Relaxed point defects in GeSi7 (P63mc)

Each is one defect in a periodic cell, named by the atoms that it adds and removes. Nearby atoms may have rearranged, and its site needn't be the most stable one. Unless it was free, the lattice is the bulk crystal's, which may come from another functional.

One Ge vacancy (Ge5Si42, charge +2), loosely relaxed in r2SCAN:
47
Lattice="7.6997 0 -6.3687 -3.8499 6.6681 -6.3687 3.8499 6.6681 6.3687" pbc="T T T"
Si 1.937 5.551 -9.547
Si 5.791 5.512 -7.169
Si 1.992 5.571 -7.195
Si 3.84 8.868 -7.198
Si 5.801 7.746 -6.39
Si 1.93 7.762 -6.368
Si 7.696 11.148 -6.37
Si 3.862 4.406 -6.332
Si -1.935 7.8 -6.317
Si 5.775 1.076 -3.99
Si 0.002 4.442 -3.984
Si 3.828 4.446 -3.968
Si -1.922 7.751 -3.957
Si 1.949 7.766 -3.99
Si 5.74 7.779 -4.021
Si 7.692 11.14 -3.99
Si 7.709 4.437 -3.948
Si 3.852 11.113 -3.946
Si 0.011 2.229 -3.169
Ge 3.845 2.2 -3.168
Si 7.696 2.189 -3.229
Si -1.912 5.527 -3.17
Si 1.914 5.559 -3.169
Si 5.755 5.567 -3.236
Ge 0.018 8.908 -3.187
Si 3.847 8.882 -3.198
Ge 7.68 8.892 -3.188
Si -0.038 2.148 -0.809
Si 3.852 2.209 -0.762
Si 1.952 5.611 -0.802
Si 5.753 5.582 -0.848
Si 9.637 5.599 -0.836
Si -0.002 8.933 -0.772
Si 3.842 8.854 -0.845
Si 7.645 8.89 -0.781
Si 1.895 12.251 -0.827
Si 3.819 4.433 -0.003
Ge 7.682 4.448 0.017
Si 1.893 7.796 0.029
Si 5.735 7.773 0.007
Si 9.553 7.803 0.02
Ge 3.861 11.102 -0.008
Si 3.879 4.482 2.358
Si 1.938 7.795 2.393
Si 5.754 7.766 2.377
Si 1.961 5.571 3.13
Si 5.781 5.569 3.183

One Ge vacancy (Ge5Si42, charge -2), loosely relaxed in r2SCAN:
47
Lattice="7.6997 0 -6.3687 -3.8499 6.6681 -6.3687 3.8499 6.6681 6.3687" pbc="T T T"
Si 1.956 5.583 -9.571
Si 2.052 5.549 -7.2
Si 6.146 5.566 -7.175
Si 3.877 8.887 -7.185
Si 5.924 1.29 -6.381
Si 4.04 4.492 -6.366
Si 5.786 7.77 -6.384
Si 1.95 7.757 -6.348
Si 7.773 4.507 -4.182
Si -0.021 4.433 -4.056
Si 5.852 1.146 -4.009
Si 3.828 4.505 -3.967
Si 1.926 7.693 -3.954
Si -1.944 7.78 -4.017
Si 5.755 7.761 -3.999
Si 7.728 11.153 -3.992
Si 3.847 11.107 -3.933
Si 0.019 2.229 -3.197
Ge 3.874 2.228 -3.184
Si 7.743 2.304 -3.207
Si 5.82 5.535 -3.209
Si -1.9 5.583 -3.18
Si 3.833 8.846 -3.178
Ge 0.002 8.897 -3.171
Ge 7.711 8.891 -3.177
Si 9.617 5.56 -3.126
Si 1.828 5.475 -3.034
Si 0.198 2.554 -0.826
Si 5.618 5.553 -0.825
Si 9.68 5.687 -0.771
Si 3.759 8.72 -0.813
Si 7.741 8.922 -0.758
Si 1.909 12.262 -0.844
Si 3.881 2.223 -0.749
Si 0.012 8.907 -0.744
Si 1.101 5.073 -0.579
Ge 3.857 11.039 -0.081
Si 1.926 1.134 -0.029
Si 3.568 4.453 -0.019
Ge 7.654 4.496 0.018
Si 1.787 7.518 0.001
Si 5.771 7.765 -0.018
Si 0.013 11.14 0.009
Si 5.765 7.782 2.349
Si 3.819 4.476 2.354
Si 1.956 7.749 2.373
Si 5.752 5.567 3.157

One Ge vacancy (Ge5Si42, charge -4), loosely relaxed in r2SCAN:
47
Lattice="7.6997 0 -6.3687 -3.8499 6.6681 -6.3687 3.8499 6.6681 6.3687" pbc="T T T"
Si 1.945 5.574 -9.554
Si 5.796 5.555 -9.48
Si 1.995 5.567 -7.18
Si 3.887 8.83 -7.172
Si 6.166 5.327 -7.065
Si 5.896 1.199 -6.405
Si 3.987 4.504 -6.401
Si 5.793 7.626 -6.403
Si 1.922 7.779 -6.374
Ge 3.862 11.111 -6.362
Si 7.692 11.113 -6.377
Si 7.693 4.435 -4.255
Si 5.826 1.124 -4.014
Si -0.001 4.448 -4.003
Si 3.853 4.504 -4.005
Si 1.936 7.729 -3.993
Si 5.761 7.723 -4.014
Si -1.98 7.752 -4.008
Si 7.726 11.149 -3.994
Si 3.851 11.113 -3.941
Ge 3.846 2.228 -3.184
Si 7.709 2.288 -3.184
Si 5.836 5.502 -3.186
Si 9.551 5.523 -3.193
Ge -0.019 8.884 -3.183
Si 3.852 8.855 -3.19
Ge 7.702 8.874 -3.183
Si -0.019 2.246 -3.101
Si 1.91 5.53 -3.109
Si 5.703 5.545 -0.806
Si 9.654 5.615 -0.813
Si 3.803 8.827 -0.812
Si 1.879 12.292 -0.815
Si 3.811 2.24 -0.747
Si -0.007 2.695 -0.683
Si 1.516 5.322 -0.7
Si -0.004 8.855 -0.745
Si 7.718 8.901 -0.742
Si 1.801 1.203 -0.035
Si 3.719 4.502 -0.042
Si 1.912 7.636 -0.039
Si 5.764 7.772 -0.007
Ge 3.852 11.126 -0.044
Si 3.81 4.483 2.349
Si 1.974 7.749 2.362
Si 5.715 7.793 2.375
Si 5.743 5.567 3.174

One Ge vacancy (Ge5Si42, charge +1, atomic moments summing to 0.4 μB), loosely relaxed in r2SCAN:
47
Lattice="7.6997 0 -6.3687 -3.8499 6.6681 -6.3687 3.8499 6.6681 6.3687" pbc="T T T"
Si 5.809 5.543 -9.473
Si 1.938 5.565 -9.549
Si 2.003 5.551 -7.188
Si 3.848 8.872 -7.226
Si 5.909 5.5 -7.063
Si 5.773 1.134 -6.382
Si 1.944 7.757 -6.379
Si 5.782 7.753 -6.379
Si 3.902 4.417 -6.327
Si -1.935 7.773 -6.343
Si 7.662 4.509 -4.057
Si 5.791 1.093 -4.015
Si -0.011 4.431 -3.974
Si 3.825 4.46 -3.961
Si -1.94 7.754 -3.97
Si 1.944 7.769 -3.993
Si 5.735 7.788 -4.008
Si 7.715 11.156 -3.968
Si 3.84 11.123 -3.947
Si 7.691 2.247 -3.264
Ge 3.847 2.202 -3.173
Si 1.894 5.555 -3.164
Si 5.748 5.577 -3.207
Ge -0.002 8.906 -3.182
Si 3.842 8.89 -3.188
Ge 7.69 8.894 -3.187
Si 0.017 2.223 -0.833
Si 3.854 2.195 -0.758
Si 1.853 5.543 -0.793
Si 5.724 5.575 -0.833
Si 9.632 5.589 -0.828
Si 3.845 8.822 -0.831
Si -0.009 8.918 -0.763
Si 7.689 8.891 -0.777
Si 1.912 12.239 -0.82
Si 3.776 4.426 -0.006
Ge 7.672 4.449 0.007
Si 1.88 7.751 0.014
Si 5.761 7.768 0
Si 0.006 11.141 0.007
Ge 3.864 11.074 -0.003
Si 3.843 4.484 2.358
Si 1.944 7.782 2.374
Si 5.748 7.769 2.365
Si 1.915 5.568 3.141
Si 5.759 5.571 3.182
Si 3.855 8.88 3.188

One Ge vacancy (Ge5Si42, charge -1, atomic moments summing to 0.4 μB), loosely relaxed in r2SCAN:
47
Lattice="7.6997 0 -6.3687 -3.8499 6.6681 -6.3687 3.8499 6.6681 6.3687" pbc="T T T"
Si 1.955 5.581 -9.572
Si 2.04 5.547 -7.202
Si 3.867 8.898 -7.201
Si 6.102 5.563 -7.124
Si 5.917 1.284 -6.397
Si 4.008 4.48 -6.359
Si 1.954 7.752 -6.352
Si 5.785 7.789 -6.391
Si 7.753 4.528 -4.14
Si 5.841 1.133 -4.025
Si -0.019 4.426 -4.037
Si 3.826 4.491 -3.96
Si -1.934 7.766 -4.005
Si 5.747 7.782 -4.006
Si 7.728 11.155 -3.985
Si 1.932 7.701 -3.945
Si 3.848 11.109 -3.938
Si 0.027 2.223 -3.193
Ge 3.877 2.217 -3.184
Si 7.736 2.288 -3.24
Si -1.888 5.565 -3.155
Si 5.8 5.561 -3.215
Si 9.639 5.579 -3.154
Ge 0.006 8.905 -3.178
Si 3.834 8.859 -3.176
Ge 7.708 8.896 -3.181
Si 1.841 5.474 -3.044
Si 0.202 2.541 -0.823
Si 5.63 5.562 -0.826
Si 9.668 5.679 -0.783
Si 3.763 8.723 -0.812
Si 7.734 8.919 -0.761
Si 1.911 12.255 -0.842
Si 3.878 2.21 -0.749
Si 0.018 8.912 -0.747
Si 1.124 5.064 -0.563
Ge 3.86 11.036 -0.069
Si 1.93 1.119 -0.022
Si 3.594 4.446 -0.034
Ge 7.652 4.494 0.014
Si 1.792 7.518 -0.001
Si 5.769 7.771 -0.019
Si 0.014 11.144 0.006
Si 3.831 4.483 2.343
Si 1.956 7.769 2.368
Si 5.768 7.777 2.35
Si 5.762 5.569 3.157

One Ge vacancy (Ge5Si42, charge -3, atomic moments summing to 0.4 μB), loosely relaxed in r2SCAN:
47
Lattice="7.6997 0 -6.3687 -3.8499 6.6681 -6.3687 3.8499 6.6681 6.3687" pbc="T T T"
Si 1.952 5.585 -9.569
Si 2.021 5.563 -7.195
Si 3.881 8.873 -7.185
Si 6.126 5.508 -7.143
Si 5.919 1.253 -6.4
Si 4.017 4.504 -6.384
Si 5.792 7.737 -6.39
Si 1.941 7.766 -6.358
Si 7.755 4.495 -4.199
Si 5.847 1.145 -4.019
Si -0.005 4.447 -4.031
Si 3.833 4.515 -3.982
Si 1.933 7.697 -3.967
Si -1.951 7.775 -4.017
Si 5.759 7.75 -4.001
Si 7.728 11.155 -3.994
Si 3.852 11.109 -3.938
Si 0.007 2.234 -3.175
Ge 3.869 2.235 -3.185
Si 7.735 2.305 -3.204
Si 5.827 5.525 -3.196
Si -1.901 5.578 -3.161
Si 3.84 8.849 -3.18
Ge 0.002 8.893 -3.174
Ge 7.715 8.886 -3.181
Si 9.604 5.551 -3.146
Si 1.86 5.494 -3.032
Si 0.139 2.562 -0.792
Si 5.638 5.545 -0.809
Si 9.677 5.648 -0.784
Si 3.766 8.756 -0.807
Si 7.736 8.918 -0.755
Si 1.904 12.268 -0.834
Si 3.863 2.242 -0.747
Si 0.02 8.885 -0.741
Si 1.142 5.097 -0.564
Ge 3.853 11.074 -0.064
Si 1.901 1.153 -0.035
Si 3.601 4.485 -0.031
Ge 7.677 4.473 0.01
Si 1.835 7.533 -0.025
Si 5.77 7.771 -0.017
Si 0.01 11.129 0.003
Si 3.822 4.478 2.348
Si 1.967 7.748 2.358
Si 5.755 7.786 2.356
Si 5.753 5.567 3.163

One Si vacancy (Ge6Si41, charge +2), loosely relaxed in r2SCAN:
47
Lattice="7.6997 0 -6.3687 -3.8499 6.6681 -6.3687 3.8499 6.6681 6.3687" pbc="T T T"
Si 5.742 5.51 -9.542
Si 1.947 5.568 -9.528
Si 3.879 8.87 -9.534
Si 5.743 5.553 -7.177
Si 1.945 5.563 -7.138
Si 3.882 8.891 -7.132
Si 5.785 1.113 -6.373
Si 1.927 7.799 -6.377
Si 5.796 7.755 -6.398
Si 3.848 4.442 -6.344
Si 5.806 1.094 -4.01
Si 7.719 4.434 -3.95
Si -0.04 4.465 -3.987
Si 3.819 4.542 -3.976
Si -1.963 7.68 -4.02
Si 5.756 7.738 -4.035
Si 3.829 11.11 -3.954
Si 7.68 11.117 -4.021
Si 0.021 2.244 -3.171
Ge 3.848 2.22 -3.179
Si 5.799 5.55 -3.19
Si 1.866 5.646 -3.185
Ge 0.036 8.782 -3.224
Si 3.903 8.888 -3.196
Ge 7.703 8.892 -3.151
Si -0.002 2.207 -0.819
Si 1.932 5.609 -0.819
Si 5.781 5.582 -0.82
Si 9.664 5.58 -0.82
Si 0.032 8.884 -0.797
Si 3.849 8.852 -0.829
Si 7.702 8.894 -0.755
Si 1.886 12.246 -0.839
Si 3.822 2.237 -0.734
Si 1.89 1.094 -0.01
Ge -0.003 4.441 -0.005
Si 3.858 4.481 -0.045
Ge 7.728 4.474 0.011
Si 1.935 7.782 0.04
Si 5.778 7.776 -0.012
Si 0.004 11.12 -0.023
Ge 3.818 11.109 -0.028
Si 3.882 4.418 2.319
Si 1.956 7.756 2.386
Si 5.737 7.768 2.364
Si 1.953 5.524 3.192
Si 5.759 5.565 3.167

One Si vacancy (Ge6Si41, charge -2), loosely relaxed in r2SCAN:
47
Lattice="7.6997 0 -6.3687 -3.8499 6.6681 -6.3687 3.8499 6.6681 6.3687" pbc="T T T"
Si 1.96 5.591 -9.575
Si 3.77 8.814 -9.347
Si 5.782 5.591 -7.177
Si 2.136 5.852 -7.213
Si 2.846 8.258 -6.725
Si 3.874 4.468 -6.404
Ge 0.13 4.609 -6.392
Si -1.781 7.819 -6.372
Si 5.467 7.791 -6.385
Ge 3.718 10.809 -6.372
Si 2.088 7.854 -4.205
Si 5.826 1.107 -4.088
Si 0.053 4.505 -3.975
Si 3.88 4.486 -4.024
Si -1.976 7.81 -3.977
Si 5.761 7.768 -4.018
Si 3.869 11.126 -3.952
Si 7.723 11.164 -4.022
Si 7.684 4.372 -3.922
Si 0.035 2.245 -3.217
Ge 3.897 2.238 -3.183
Si 9.617 5.526 -3.183
Si -1.9 5.582 -3.199
Si 1.991 5.648 -3.239
Si 5.791 5.571 -3.177
Ge 0.06 8.876 -3.234
Ge 7.707 8.904 -3.203
Si 3.892 8.909 -3.121
Si 0.082 2.175 -0.846
Si 4.172 2.235 -0.764
Si 9.561 5.442 -0.813
Si 1.979 5.613 -0.841
Si 5.787 5.586 -0.798
Si -0.129 8.872 -0.784
Si 7.721 8.905 -0.792
Si 3.876 8.957 -0.769
Si 1.932 12.275 -0.813
Si 9.642 7.705 -0.071
Ge 0.021 4.436 0.001
Si 3.869 4.471 -0.032
Si 1.884 7.821 0.009
Si 5.788 7.792 0.005
Si 0.002 11.113 -0.025
Si 3.86 4.488 2.356
Si 1.961 7.759 2.38
Si 5.793 7.783 2.369
Si 5.789 5.571 3.186

One Si vacancy (Ge6Si41, charge -4), loosely relaxed in r2SCAN:
47
Lattice="7.6997 0 -6.3687 -3.8499 6.6681 -6.3687 3.8499 6.6681 6.3687" pbc="T T T"
Si 3.888 8.872 -9.561
Si 5.734 5.588 -7.185
Si 1.935 5.667 -7.189
Si 3.777 8.805 -7.177
Ge 0.029 4.444 -6.357
Si 3.818 4.488 -6.361
Si -1.901 7.781 -6.36
Si 5.77 7.805 -6.362
Ge 3.842 11.075 -6.352
Si 1.916 7.776 -6.106
Si 5.817 1.114 -4.01
Si 3.742 4.558 -3.972
Si -1.826 7.821 -3.972
Si 5.642 7.82 -3.963
Si 7.697 11.141 -3.999
Si 0.09 4.517 -3.917
Si 7.688 4.45 -3.942
Si 3.844 11.018 -3.911
Ge 0.487 8.613 -3.358
Si 1.919 5.93 -3.276
Si 3.534 8.719 -3.264
Si 0.008 2.244 -3.192
Ge 3.848 2.259 -3.203
Si -1.922 5.574 -3.21
Si 5.734 5.579 -3.201
Ge 7.664 8.867 -3.189
Si 1.908 12.195 -3.202
Si 5.759 12.221 -3.199
Si 1.961 5.58 -0.882
Si 0.015 8.861 -0.86
Si 3.826 8.864 -0.872
Si 0.013 2.196 -0.817
Si 3.911 2.189 -0.779
Si 9.643 5.546 -0.815
Si 5.735 5.559 -0.813
Si 7.68 8.908 -0.763
Si 1.901 12.234 -0.816
Si 3.831 4.43 0.009
Ge 0.013 4.465 -0.003
Si 1.934 7.768 0.035
Si 5.74 7.776 -0.001
Si 9.631 7.774 -0.012
Si 0.006 11.075 -0.011
Si 3.868 4.337 2.402
Si 1.967 7.757 2.398
Si 5.75 7.756 2.376
Si 1.968 5.526 3.175

One Si vacancy (Ge6Si41, charge +1, atomic moments summing to 0.5 μB), loosely relaxed in r2SCAN:
47
Lattice="7.6997 0 -6.3687 -3.8499 6.6681 -6.3687 3.8499 6.6681 6.3687" pbc="T T T"
Si 5.756 5.558 -9.546
Si 3.891 8.868 -9.55
Si 1.948 5.55 -7.179
Si 5.747 5.564 -7.179
Si 3.855 8.854 -7.155
Si 3.852 4.438 -6.362
Si -1.93 7.771 -6.362
Si 5.784 7.769 -6.385
Ge 3.855 11.108 -6.359
Si 1.961 7.72 -6.299
Si 5.811 1.083 -4.01
Si 7.714 4.446 -3.954
Si -0.029 4.488 -3.986
Si 3.825 4.522 -3.993
Si -1.891 7.748 -3.998
Si 5.687 7.751 -4.024
Si 3.796 11.094 -3.953
Si 7.688 11.137 -4.013
Si 1.901 5.687 -3.257
Ge 3.863 2.224 -3.157
Si 0.01 2.256 -3.178
Si 5.78 5.558 -3.191
Ge 0.185 8.792 -3.196
Si 3.782 8.868 -3.189
Ge 7.669 8.901 -3.172
Si 5.778 12.215 -3.181
Si 1.948 5.613 -0.863
Si 0.01 2.2 -0.817
Si 5.762 5.567 -0.819
Si 9.652 5.556 -0.812
Si 3.835 8.846 -0.828
Si 0.014 8.894 -0.787
Si 7.702 8.889 -0.768
Si 1.891 12.248 -0.831
Si 3.87 2.206 -0.715
Ge 0.012 4.45 -0.016
Si 3.849 4.46 -0.027
Si 1.919 7.779 0.035
Si 5.775 7.773 -0.011
Si 9.636 7.767 -0.01
Si 0.008 11.116 -0.009
Ge 3.83 11.103 -0.027
Si 3.862 4.428 2.347
Si 1.935 7.765 2.386
Si 5.744 7.784 2.368
Si 1.947 5.54 3.195
Si 5.744 5.583 3.169

One Si vacancy (Ge6Si41, charge -1, atomic moments summing to 0.4 μB), loosely relaxed in r2SCAN:
47
Lattice="7.6997 0 -6.3687 -3.8499 6.6681 -6.3687 3.8499 6.6681 6.3687" pbc="T T T"
Si 1.964 5.574 -9.571
Si 3.802 8.806 -9.369
Si 5.778 5.576 -7.176
Si 2.127 5.845 -7.209
Si 2.81 8.255 -6.714
Si 3.87 4.459 -6.403
Ge 0.12 4.607 -6.392
Si -1.79 7.81 -6.367
Si 5.498 7.793 -6.424
Ge 3.719 10.808 -6.375
Si 2.073 7.86 -4.188
Si 5.82 1.093 -4.059
Si 0.049 4.49 -3.978
Si 3.88 4.481 -4.019
Si -1.959 7.791 -3.974
Si 5.746 7.783 -4.037
Si 3.864 11.135 -3.958
Si 7.727 11.157 -4.021
Si 7.695 4.384 -3.898
Si 1.983 5.641 -3.255
Si 0.036 2.241 -3.212
Ge 3.897 2.232 -3.176
Si 9.627 5.542 -3.176
Si -1.894 5.567 -3.195
Si 5.789 5.583 -3.189
Ge 0.062 8.892 -3.242
Ge 7.707 8.901 -3.211
Si 3.892 8.923 -3.133
Si 0.082 2.172 -0.841
Si 9.566 5.444 -0.805
Si 1.97 5.616 -0.846
Si 5.791 5.597 -0.804
Si -0.109 8.885 -0.795
Si 7.723 8.899 -0.79
Si 3.873 8.96 -0.774
Si 1.931 12.273 -0.814
Si 4.141 2.245 -0.75
Si 9.651 7.706 -0.055
Ge 0.027 4.429 0.012
Si 3.872 4.488 -0.034
Si 1.89 7.822 0.004
Si 5.791 7.798 0.005
Si 0.005 11.117 -0.025
Si 3.858 4.499 2.353
Si 1.961 7.764 2.374
Si 5.788 7.78 2.374
Si 5.787 5.574 3.185

One Si vacancy (Ge6Si41, charge -3, atomic moments summing to 0.4 μB), loosely relaxed in r2SCAN:
47
Lattice="7.6997 0 -6.3687 -3.8499 6.6681 -6.3687 3.8499 6.6681 6.3687" pbc="T T T"
Si 1.955 5.594 -9.563
Si 3.81 8.831 -9.342
Si 5.773 5.624 -7.176
Si 2.088 5.835 -7.187
Si 2.792 8.225 -6.694
Si 3.87 4.484 -6.41
Ge 0.12 4.571 -6.399
Si -1.794 7.826 -6.39
Si 5.466 7.841 -6.411
Ge 3.767 10.795 -6.407
Si 2.057 7.84 -4.19
Si 5.851 1.121 -4.068
Si 0.044 4.501 -3.974
Si 3.881 4.493 -4.025
Si -1.977 7.822 -4.001
Si 5.756 7.769 -4.034
Si 3.882 11.123 -3.972
Si 7.721 11.169 -4.023
Si 7.699 4.369 -3.933
Si 0.032 2.243 -3.211
Ge 3.905 2.24 -3.179
Si 9.625 5.532 -3.181
Si -1.906 5.596 -3.199
Si 1.984 5.645 -3.229
Si 5.802 5.572 -3.18
Ge 0.053 8.867 -3.213
Ge 7.706 8.902 -3.207
Si 1.95 12.233 -3.187
Si 3.881 8.901 -3.135
Si 0.061 2.195 -0.838
Si 9.562 5.482 -0.803
Si 1.986 5.603 -0.837
Si 5.806 5.567 -0.794
Si -0.123 8.865 -0.763
Si 3.881 8.917 -0.779
Si 7.722 8.912 -0.789
Si 1.931 12.271 -0.813
Si 4.142 2.202 -0.749
Si 9.645 7.743 -0.057
Ge 0.016 4.454 -0.004
Si 3.883 4.453 -0.032
Si 1.907 7.807 -0.004
Si 5.795 7.783 0.001
Si 0.001 11.123 -0.031
Si 3.868 4.48 2.358
Si 1.967 7.761 2.37
Si 5.796 7.783 2.37

One interstitial Ge atom (Ge7Si42, charge -2), loosely relaxed in r2SCAN:
49
Lattice="7.6997 0 -6.3687 -3.8499 6.6681 -6.3687 3.8499 6.6681 6.3687" pbc="T T T"
Si 3.831 8.874 -9.535
Si 5.621 5.666 -7.264
Si 1.832 5.605 -7.218
Si 3.84 8.818 -7.181
Si 3.732 4.546 -6.418
Si 1.888 7.782 -6.393
Si 5.762 7.809 -6.369
Ge 3.904 11.081 -6.4
Ge 6.387 3.863 -6.001
Si 3.861 4.527 -4.064
Si -1.963 7.812 -4.05
Si 5.77 1.125 -4.026
Si 0.005 4.483 -3.957
Si 1.944 7.802 -4.027
Si 5.765 7.791 -4.003
Si 3.851 11.132 -3.981
Si 7.704 11.18 -4.018
Si 7.704 4.431 -3.943
Si -0.007 2.277 -3.183
Ge 3.828 2.275 -3.208
Si -1.929 5.606 -3.235
Si 1.951 5.607 -3.223
Si 5.785 5.595 -3.201
Si 9.632 5.577 -3.166
Ge -0.015 8.934 -3.218
Si 3.849 8.898 -3.2
Ge 7.705 8.929 -3.178
Si 5.761 12.252 -3.215
Si 2.105 5.677 -0.877
Si -0.025 2.168 -0.841
Si 3.83 2.305 -0.786
Si 9.662 5.549 -0.811
Si 5.883 5.632 -0.845
Si 3.842 8.842 -0.823
Si -0.007 8.918 -0.788
Si 7.688 8.946 -0.761
Si 1.926 12.218 -0.816
Si 4.006 4.559 -0.053
Si 1.936 1.102 -0.04
Si 9.595 7.74 -0.001
Si 1.924 7.814 0.009
Si 5.777 7.79 0.005
Si 0.024 11.139 -0.018
Ge 3.818 11.082 0
Ge 1.335 3.886 0.41
Si 3.85 4.528 2.328
Si 1.954 7.791 2.387
Si 5.733 7.79 2.376
Si 5.775 5.569 3.192

One interstitial Ge atom (Ge7Si42, charge +1, atomic moments summing to 0.4 μB), relaxed in r2SCAN:
49
Lattice="7.6997 0 -6.3687 -3.8499 6.6681 -6.3687 3.8499 6.6681 6.3687" pbc="T T T"
Si 3.919 8.894 -9.575
Si 1.937 5.648 -7.221
Si 5.79 5.607 -7.215
Si 3.885 8.882 -7.208
Ge 0.045 4.483 -6.385
Si 3.823 4.492 -6.42
Si -1.886 7.782 -6.39
Si 1.95 7.829 -6.403
Si 5.802 7.803 -6.39
Ge 5.826 3.364 -5.151
Si 5.84 1.045 -3.999
Si 0.037 4.481 -3.972
Si 3.803 4.532 -4.02
Si 7.804 4.5 -3.959
Si -1.892 7.776 -4.029
Si 1.975 7.825 -4.039
Si 5.774 7.804 -4.033
Si 3.885 11.128 -3.994
Si 7.737 11.141 -4.013
Ge 3.842 2.219 -3.208
Si 0.039 2.256 -3.21
Si -1.897 5.574 -3.213
Si 1.919 5.648 -3.21
Si 5.806 5.603 -3.216
Ge 0.028 8.925 -3.205
Si 3.883 8.912 -3.209
Ge 7.728 8.89 -3.201
Si 5.813 12.182 -3.2
Si 2.072 5.667 -0.869
Si 0.055 2.213 -0.841
Si 3.872 2.259 -0.795
Si 9.723 5.537 -0.844
Si 5.806 5.583 -0.848
Si 0.031 8.905 -0.792
Si 3.878 8.909 -0.84
Si 7.701 8.899 -0.79
Si 1.94 12.253 -0.844
Ge 0.149 4.527 -0.063
Si 3.911 4.481 -0.035
Ge 7.759 4.465 -0.037
Si 9.654 7.736 -0.047
Si 1.973 7.836 -0.006
Si 5.776 7.786 -0.033
Si 0.057 11.12 -0.01
Si 3.905 4.498 2.329
Si 5.756 7.761 2.333
Si 1.998 7.811 2.355
Si 2.037 5.619 3.18
Si 5.815 5.564 3.157

One interstitial Ge atom (Ge7Si42, charge -1, atomic moments summing to 0.4 μB), loosely relaxed in r2SCAN:
49
Lattice="7.6997 0 -6.3687 -3.8499 6.6681 -6.3687 3.8499 6.6681 6.3687" pbc="T T T"
Si 3.839 8.865 -9.522
Si 5.637 5.655 -7.254
Si 1.834 5.612 -7.222
Si 3.841 8.83 -7.17
Si 3.734 4.546 -6.428
Si 1.893 7.786 -6.386
Si 5.77 7.806 -6.368
Ge 3.904 11.094 -6.398
Ge 6.4 3.858 -5.94
Si 3.861 4.519 -4.06
Si 5.781 1.126 -4.024
Si 0.002 4.482 -3.965
Si -1.955 7.805 -4.035
Si 1.937 7.792 -4.022
Si 5.755 7.797 -4.01
Si 3.85 11.135 -3.983
Si 7.697 11.179 -4.02
Si 7.707 4.428 -3.899
Si -0.004 2.265 -3.201
Ge 3.838 2.268 -3.212
Si -1.931 5.591 -3.229
Si 1.944 5.593 -3.223
Si 5.776 5.602 -3.201
Ge -0.011 8.931 -3.213
Si 3.841 8.901 -3.205
Ge 7.694 8.929 -3.189
Si 5.76 12.252 -3.215
Si -0.013 2.144 -0.851
Si 2.092 5.665 -0.879
Si 3.846 2.297 -0.792
Si 5.877 5.631 -0.847
Si 9.664 5.561 -0.818
Si -0.009 8.922 -0.788
Si 3.835 8.854 -0.83
Si 7.676 8.951 -0.774
Si 1.919 12.233 -0.828
Si 4 4.556 -0.061
Si 1.947 1.11 -0.025
Si 1.919 7.811 0.001
Si 5.771 7.804 -0.004
Si 9.59 7.762 -0.007
Si 0.018 11.148 -0.021
Ge 3.817 11.094 -0.009
Ge 1.329 3.865 0.44
Si 3.854 4.518 2.319
Si 1.946 7.795 2.374
Si 5.743 7.792 2.367
Si 1.949 5.588 3.192
Si 5.771 5.575 3.178

One interstitial Si atom (Ge6Si43, charge -2), loosely relaxed in r2SCAN:
49
Lattice="7.6997 0 -6.3687 -3.8499 6.6681 -6.3687 3.8499 6.6681 6.3687" pbc="T T T"
Si 3.848 8.886 -9.543
Si 1.925 5.574 -7.206
Si 5.774 5.602 -7.198
Si 3.826 8.868 -7.189
Ge 0.006 4.486 -6.391
Si 3.831 4.451 -6.415
Si -1.911 7.745 -6.361
Si 1.939 7.766 -6.387
Si 5.766 7.804 -6.418
Ge 6.55 3.607 -5.931
Si 7.862 5.899 -5.945
Si 3.881 4.445 -4.061
Si 5.805 7.725 -4.06
Si 5.828 1.089 -4.04
Si 0.042 4.438 -3.973
Si 7.703 4.475 -3.95
Si -1.941 7.75 -3.982
Si 1.988 7.756 -4.02
Si 3.875 11.1 -3.979
Si 7.739 11.12 -3.991
Ge 3.86 2.195 -3.205
Si -1.872 5.534 -3.194
Si 1.971 5.546 -3.225
Si 5.768 5.537 -3.166
Ge 7.742 8.844 -3.22
Ge 0.031 8.863 -3.188
Si 3.914 8.871 -3.231
Si 5.809 12.213 -3.204
Si 0.017 2.064 -0.875
Si 2.034 5.623 -0.866
Si 3.939 8.938 -0.867
Si 3.857 2.207 -0.774
Si 9.651 5.464 -0.814
Si 5.72 5.582 -0.812
Si 0.054 8.844 -0.765
Si 7.745 8.853 -0.798
Si 1.88 12.238 -0.837
Si 2.083 7.822 -0.053
Si 3.855 4.436 0
Ge 7.661 4.425 -0.026
Si 9.652 7.649 -0.033
Si 5.791 7.788 -0.021
Si 0.018 11.085 0
Si 1.992 7.721 2.32
Si 5.754 7.754 2.339
Si 3.86 4.452 2.368
Si 1.95 5.536 3.199
Si 5.777 5.546 3.161
Si 3.865 8.874 3.161

One interstitial Si atom (Ge6Si43, charge -4), loosely relaxed in r2SCAN:
49
Lattice="7.6997 0 -6.3687 -3.8499 6.6681 -6.3687 3.8499 6.6681 6.3687" pbc="T T T"
Si 3.799 6.59 -8.98
Si 1.989 5.584 -7.328
Si 5.777 5.57 -7.3
Si 3.844 8.813 -7.32
Ge 0.074 4.452 -6.391
Si 3.876 4.457 -6.432
Si 1.913 7.758 -6.418
Si 5.778 7.768 -6.429
Si 5.796 1.106 -6.327
Si -1.968 7.735 -6.348
Si 7.677 11.167 -6.337
Si 3.939 4.456 -4.056
Si 5.857 1.011 -3.956
Si 0.251 4.362 -3.983
Si 7.741 4.675 -3.959
Si -2.069 7.658 -3.98
Si 1.921 7.724 -4.033
Si 5.738 7.807 -4.043
Si 3.602 10.998 -4.049
Si 7.676 11.255 -3.957
Si 7.718 2.432 -3.293
Si -1.683 5.387 -3.258
Si 5.479 12.092 -3.286
Ge 3.887 2.193 -3.2
Si 2.08 5.54 -3.208
Si 5.781 5.62 -3.219
Ge -0.076 8.85 -3.201
Si 3.787 8.836 -3.236
Ge 7.709 8.949 -3.191
Si 0.077 2.223 -3.144
Si 5.734 5.566 -0.85
Si 3.872 8.882 -0.863
Si 0.007 2.231 -0.769
Si 3.812 2.205 -0.756
Si 1.996 5.606 -0.839
Si 9.62 5.597 -0.79
Si 0.005 8.932 -0.767
Si 7.724 8.875 -0.752
Si 1.896 12.201 -0.805
Ge 7.653 4.394 -0.076
Si 3.836 4.446 -0.001
Ge 0.03 4.52 -0.001
Si 1.962 7.822 -0.013
Si 5.771 7.769 -0.008
Si 3.755 4.469 2.376
Si 5.77 7.723 2.384
Si 1.992 7.88 2.367
Si 5.664 5.509 3.182
Si 1.94 5.694 3.205
